Relaxed structures: Pnma MgB4(001) on Fdd2 PdF4(010)

2 cells of MgB4(001) on 2 of PdF4(010), with [100] along [001]; the film is strained by +4.0% and +2.2% in the plane and −1.6% along its normal. The learned potential PET-MAD placed the film on the substrate, for up to three pairs of terminations. DFT then relaxed up to 6 Å on each side of the interface, with the rest of the substrate held and the rest of the film rigid, and the same atoms of each slab alone.

The interface (96 B, 80 F, 24 Mg and 20 Pd atoms), relaxed in r2SCAN+rVV10:
220
Lattice="-2.9225 4.7607 0 -7.7551 -4.7607 0 0 0 60.48" pbc="T T F"
F -8.243 -2.191 7.363
F -5.826 2.57 7.363
F -5.47 -2.217 7.993
F -3.054 2.543 7.993
Pd -6.815 2.267 8.892
Pd -1.476 2.267 8.892
F -9.039 -0.758 9.469
F -3.7 -0.758 9.469
F -7.534 -3.074 9.792
F -5.117 1.687 9.792
F -6.314 -0.714 10.42
F -3.898 4.046 10.42
F -7.827 1.696 10.505
F -2.488 1.696 10.505
Pd -6.574 -2.323 11.296
Pd -4.157 2.438 11.296
F -8.156 -1.747 12.055
F -5.74 3.014 12.055
F -9.648 0.63 12.162
F -4.309 0.63 12.162
F -5.521 -1.742 12.823
F -6.934 0.602 12.847
F -1.596 0.602 12.847
F -3.104 3.018 12.823
Pd -5.382 0.071 13.679
Pd -0.043 0.071 13.679
F -7.557 -3.054 14.513
F -9.042 -0.637 14.526
F -3.703 -0.637 14.526
F -5.141 1.707 14.513
F -6.373 -0.637 15.192
F -7.81 1.707 15.205
F -2.471 1.707 15.205
F -3.957 4.124 15.192
Pd -8.052 0.071 16.039
Pd -2.713 0.071 16.039
F -8.181 -1.747 16.885
F -9.62 0.596 16.872
F -4.281 0.596 16.872
F -5.764 3.014 16.885
F -5.489 -1.784 17.565
F -6.972 0.634 17.552
F -1.633 0.634 17.552
F -3.073 2.976 17.565
Pd -3.921 -2.31 18.398
Pd -1.505 2.451 18.398
F -7.581 -3.017 19.244
F -9.018 -0.673 19.231
F -3.68 -0.673 19.231
F -5.165 1.743 19.244
F -6.349 -0.673 19.924
F -7.834 1.743 19.911
F -2.495 1.744 19.911
F -3.933 4.087 19.924
Pd -6.59 -2.31 20.757
Pd -4.174 2.451 20.757
F -8.159 -1.784 21.591
F -9.642 0.634 21.604
F -4.303 0.634 21.604
F -5.742 2.976 21.591
F -5.511 -1.746 22.27
F -6.951 0.596 22.283
F -1.612 0.596 22.283
F -3.095 3.014 22.27
Pd -5.382 0.071 23.117
Pd -0.043 0.071 23.117
F -7.557 -3.054 23.95
F -9.042 -0.637 23.963
F -3.703 -0.637 23.963
F -5.141 1.707 23.95
F -6.373 -0.637 24.63
F -7.81 1.707 24.643
F -2.471 1.707 24.643
F -3.957 4.124 24.63
Pd -8.052 0.071 25.476
Pd -2.713 0.071 25.476
F -3.15 -1.729 26.226
F -8.063 -1.763 26.292
F -4.272 0.635 26.292
F -9.585 0.653 26.325
F -6.88 0.546 26.991
F -2.831 3.17 27.007
F -1.687 0.639 27.06
Pd -9.108 -2.309 27.872
F -5.725 -2.229 27.938
Pd -6.751 2.316 27.924
F -4.823 2.23 28.385
F -3.829 -0.767 28.69
F -8.676 -0.721 28.781
F -7.835 -3.226 29.253
F -6.982 1.327 29.618
F -2.433 2.129 29.56
Pd -3.926 3.38 29.76
Pd -6.448 -2.191 30.334
F -2.331 -0.073 30.274
Mg -1.105 1.22 30.925
F -4.855 -1.344 31.137
F -2.949 4.364 31.172
Mg -6.652 1.923 31.373
F -4.717 1.426 31.556
F -7.982 0.335 31.876
F -2.615 -1.299 32.266
B -7.072 -2.207 32.386
B -7.859 -0.706 32.845
B -4.126 1.204 32.826
B -3.081 -0.2 32.999
B -8.688 -2.383 33.062
B -2.356 1.355 33.187
B -6.229 -1.154 33.433
B -4.606 -0.287 33.61
B -3.506 2.232 34.222
B -8.914 -1.04 34.268
Mg -6.7 -3.567 34.387
B -7.378 -0.203 34.427
B -5.005 1.251 34.362
Mg -2.444 -1.258 34.845
B -1.769 2.076 34.762
B -6.614 1.262 34.929
B -2.769 3.638 34.866
B -5.68 -0.36 34.958
B -1.263 1.233 36.256
B -7.137 2.086 36.346
B -3.25 4.428 36.33
Mg -7.909 -1.163 36.436
B -5.159 -1.162 36.374
Mg -3.885 1.252 36.414
B -7.402 -3.497 36.926
B -5.926 -2.592 36.947
B -3.547 -1.105 37
B -2.043 -0.189 36.961
B -10.026 -0.249 37.882
B -7.638 1.222 37.884
B -6.148 2.132 37.882
B -3.76 3.602 37.884
Mg -5.724 -0.241 38.424
Mg -1.847 2.139 38.424
B -6.432 -3.414 38.514
B -2.554 -1.034 38.514
B -8.405 -0.201 38.528
B -4.528 2.179 38.528
B -6.944 -2.583 39.959
B -7.891 -1.033 39.974
B -3.067 -0.202 39.959
B -4.014 1.347 39.974
Mg -7.188 2.14 40.064
Mg -3.31 4.52 40.064
B -8.563 -2.629 40.608
B -6.178 -1.158 40.605
B -4.685 -0.248 40.608
B -2.301 1.223 40.605
B -8.887 -1.102 41.521
B -7.398 -0.192 41.521
B -5.009 1.279 41.521
B -3.521 2.188 41.521
Mg -6.388 -3.487 42.059
Mg -2.511 -1.106 42.059
B -5.683 -0.317 42.151
B -6.63 1.233 42.165
B -1.806 2.064 42.151
B -2.753 3.614 42.165
B -5.169 -1.147 43.599
B -1.292 1.234 43.599
B -7.146 2.063 43.611
B -3.269 4.443 43.611
Mg -7.844 -1.105 43.706
Mg -3.966 1.275 43.706
B -7.426 -3.481 44.242
B -5.938 -2.571 44.243
B -3.549 -1.101 44.242
B -2.06 -0.191 44.243
B -10.026 -0.249 45.156
B -7.638 1.222 45.159
B -6.148 2.132 45.156
B -3.76 3.602 45.159
Mg -5.724 -0.241 45.698
Mg -1.847 2.139 45.698
B -6.432 -3.414 45.788
B -2.554 -1.034 45.788
B -8.405 -0.201 45.802
B -4.528 2.179 45.802
B -6.944 -2.583 47.234
B -7.891 -1.033 47.249
B -3.067 -0.202 47.234
B -4.014 1.347 47.249
Mg -7.188 2.14 47.339
Mg -3.31 4.52 47.339
B -8.563 -2.629 47.882
B -6.178 -1.158 47.879
B -4.685 -0.248 47.882
B -2.301 1.223 47.879
B -8.878 -1.109 48.798
B -7.389 -0.192 48.799
B -5.001 1.271 48.798
B -3.511 2.188 48.799
Mg -6.389 -3.503 49.318
Mg -2.512 -1.123 49.318
B -5.664 -0.323 49.435
B -6.619 1.231 49.444
B -1.787 2.057 49.435
B -2.741 3.611 49.444
B -5.164 -1.14 50.901
B -1.286 1.24 50.901
B -7.133 2.069 50.863
B -3.256 4.449 50.863
Mg -7.822 -1.153 50.972
Mg -3.945 1.227 50.972
B -7.429 -3.499 51.526
B -5.913 -2.569 51.528
B -3.551 -1.119 51.526
B -2.035 -0.189 51.528
B -10.021 -0.292 52.46
B -7.598 1.197 52.463
B -6.144 2.088 52.46
B -3.72 3.578 52.463
B -6.313 -3.617 52.811
B -2.435 -1.237 52.811
B -8.355 -0.288 53.003
B -4.477 2.092 53.003
Mg -5.738 -0.195 53.084
Mg -1.861 2.186 53.084

The strained slab of Pnma MgB4(001) alone (96 B and 24 Mg atoms), relaxed in r2SCAN+rVV10:
120
Lattice="-2.9225 4.7607 0 -7.7551 -4.7607 0 0 0 33.6" pbc="T T F"
Mg -4.271 -2.567 6.612
Mg -0.393 -0.187 6.611
B -6.893 -2.635 6.666
B -3.015 -0.255 6.666
B -7.746 -1.246 6.905
B -3.868 1.134 6.905
B -8.557 -2.667 7.232
B -6.112 -1.166 7.233
B -4.679 -0.286 7.232
B -2.235 1.215 7.233
B -8.878 -1.095 8.189
B -7.369 -0.168 8.19
B -5 1.285 8.189
B -3.491 2.212 8.19
Mg -6.349 -3.53 8.693
Mg -2.471 -1.15 8.693
B -6.624 1.274 8.79
B -2.746 3.655 8.79
B -5.688 -0.249 8.852
B -1.811 2.131 8.852
B -7.13 2.101 10.248
B -3.252 4.481 10.248
B -5.159 -1.11 10.264
B -1.281 1.27 10.264
Mg -7.832 -1.115 10.371
Mg -3.955 1.266 10.371
B -7.41 -3.464 10.885
B -5.92 -2.548 10.884
B -3.532 -1.084 10.885
B -2.042 -0.168 10.884
B -10.018 -0.226 11.801
B -7.63 1.245 11.803
B -6.14 2.155 11.801
B -3.752 3.625 11.803
Mg -5.716 -0.218 12.343
Mg -1.839 2.162 12.343
B -6.424 -3.391 12.432
B -2.547 -1.011 12.432
B -8.397 -0.178 12.447
B -4.52 2.202 12.447
B -6.937 -2.56 13.878
B -7.883 -1.01 13.893
B -3.059 -0.179 13.878
B -4.006 1.37 13.893
Mg -4.257 -2.598 13.983
Mg -0.379 -0.217 13.983
B -8.555 -2.606 14.526
B -6.17 -1.135 14.524
B -4.677 -0.226 14.526
B -2.293 1.246 14.524
B -8.879 -1.079 15.44
B -7.39 -0.169 15.44
B -5.001 1.302 15.44
B -3.513 2.211 15.44
Mg -6.38 -3.464 15.977
Mg -2.503 -1.083 15.977
B -5.675 -0.294 16.07
B -6.622 1.256 16.084
B -1.798 2.087 16.07
B -2.745 3.637 16.084
B -5.161 -1.124 17.517
B -1.284 1.257 17.517
B -7.138 2.086 17.53
B -3.261 4.466 17.53
Mg -7.836 -1.082 17.624
Mg -3.958 1.298 17.624
B -7.418 -3.458 18.16
B -5.93 -2.548 18.161
B -3.541 -1.078 18.16
B -2.052 -0.168 18.161
B -10.018 -0.226 19.075
B -7.63 1.245 19.077
B -6.14 2.155 19.075
B -3.752 3.625 19.077
Mg -5.716 -0.218 19.617
Mg -1.839 2.162 19.617
B -6.424 -3.391 19.707
B -2.547 -1.011 19.707
B -8.397 -0.178 19.721
B -4.52 2.202 19.721
B -6.937 -2.56 21.152
B -7.883 -1.01 21.167
B -3.059 -0.179 21.152
B -4.006 1.37 21.167
Mg -4.257 -2.598 21.257
Mg -0.379 -0.217 21.257
B -8.555 -2.606 21.801
B -6.17 -1.135 21.798
B -4.677 -0.226 21.801
B -2.293 1.246 21.798
B -8.87 -1.086 22.717
B -7.381 -0.169 22.718
B -4.993 1.294 22.717
B -3.503 2.211 22.718
Mg -6.381 -3.481 23.237
Mg -2.504 -1.1 23.237
B -5.656 -0.3 23.354
B -6.611 1.254 23.363
B -1.779 2.08 23.354
B -2.733 3.634 23.363
B -5.156 -1.117 24.82
B -1.278 1.263 24.82
B -7.125 2.092 24.781
B -3.248 4.472 24.781
Mg -7.814 -1.13 24.891
Mg -3.937 1.25 24.891
B -7.421 -3.476 25.445
B -5.905 -2.546 25.447
B -3.543 -1.096 25.445
B -2.027 -0.166 25.447
B -10.013 -0.269 26.378
B -7.59 1.22 26.382
B -6.136 2.111 26.378
B -3.712 3.601 26.382
B -6.305 -3.594 26.73
B -2.427 -1.214 26.73
B -8.347 -0.265 26.922
B -4.469 2.115 26.922
Mg -5.73 -0.172 27.002
Mg -1.853 2.209 27.002
